Relaxed structures from a DFT study of gaseous In(OEt)3; name: triethoxoindium

They can include metastable forms and fragments. An ion may have rearranged or come apart. Learned potentials proposed many of the starting structures.

The neutral form of In(OEt)3 (6 C, 15 H, 1 In and 3 O atoms, singlet), relaxed in ωB97X-D3(BJ):
25
pbc="F F F"
In -0.057 -0.118 -0.134
C -1.53 -0.832 2.706
C -2.353 -1.069 1.447
O -1.962 -0.235 0.366
H -1.592 0.225 3.012
H -0.47 -1.095 2.539
H -1.893 -1.453 3.541
H -3.417 -0.854 1.649
H -2.289 -2.136 1.158
C -1.46 1.131 -2.812
C -0.421 2.011 -2.133
O 0.544 1.264 -1.407
H -0.971 0.406 -3.484
H -2.059 0.579 -2.066
H -2.162 1.734 -3.411
H 0.13 2.594 -2.892
H -0.927 2.74 -1.471
C 3.171 0.091 0.547
C 2.609 -1.299 0.28
O 1.233 -1.409 0.612
H 4.25 0.13 0.33
H 3.022 0.368 1.603
H 2.678 0.845 -0.093
H 3.147 -2.045 0.893
H 2.779 -1.572 -0.779

The cation of In(OEt)3 (6 C, 15 H, 1 In and 3 O atoms, charge +1, doublet), relaxed in ωB97X-D3(BJ):
25
pbc="F F F"
In -0.234 -0.022 -0.247
C -1.1 -1.023 2.4
C -2.326 -0.462 1.702
O -1.997 0.199 0.47
H -0.368 -0.223 2.62
H -0.617 -1.81 1.787
H -1.35 -1.498 3.361
H -2.827 0.282 2.341
H -3.05 -1.264 1.483
C 0.556 2.98 -0.326
C -0.065 2.743 -1.687
O -0.533 1.469 -1.902
H -0.188 2.811 0.473
H 1.437 2.33 -0.182
H 0.901 4.019 -0.224
H -0.927 3.415 -1.924
H 0.616 2.959 -2.546
C 0.973 -2.606 -1.207
C 2.071 -1.691 -0.695
O 1.63 -0.328 -0.61
H 1.309 -3.649 -1.302
H 0.615 -2.278 -2.198
H 0.115 -2.634 -0.499
H 2.929 -1.697 -1.385
H 2.43 -2.023 0.294

The anion of In(OEt)3 (6 C, 15 H, 1 In and 3 O atoms, charge -1, doublet), relaxed in ωB97X-D3(BJ):
25
pbc="F F F"
In 0.008 -1.547 -1.003
C -1.73 -0.094 1.871
C -2.074 -1.406 1.162
O -1.897 -1.329 -0.221
H -2.318 0.736 1.443
H -0.659 0.126 1.74
H -1.943 -0.154 2.955
H -3.137 -1.662 1.378
H -1.464 -2.214 1.622
C -1.586 1.612 -1.975
C -0.121 1.355 -1.617
O 0.362 0.154 -2.145
H -1.712 1.621 -3.071
H -2.215 0.811 -1.555
H -1.934 2.583 -1.573
H 0.497 2.197 -2.004
H -0.021 1.398 -0.509
C 2.974 0.195 0.254
C 2.555 -1.234 0.608
O 1.174 -1.38 0.714
H 4.075 0.294 0.211
H 2.589 0.9 1.01
H 2.552 0.481 -0.723
H 3.029 -1.516 1.576
H 2.996 -1.924 -0.149
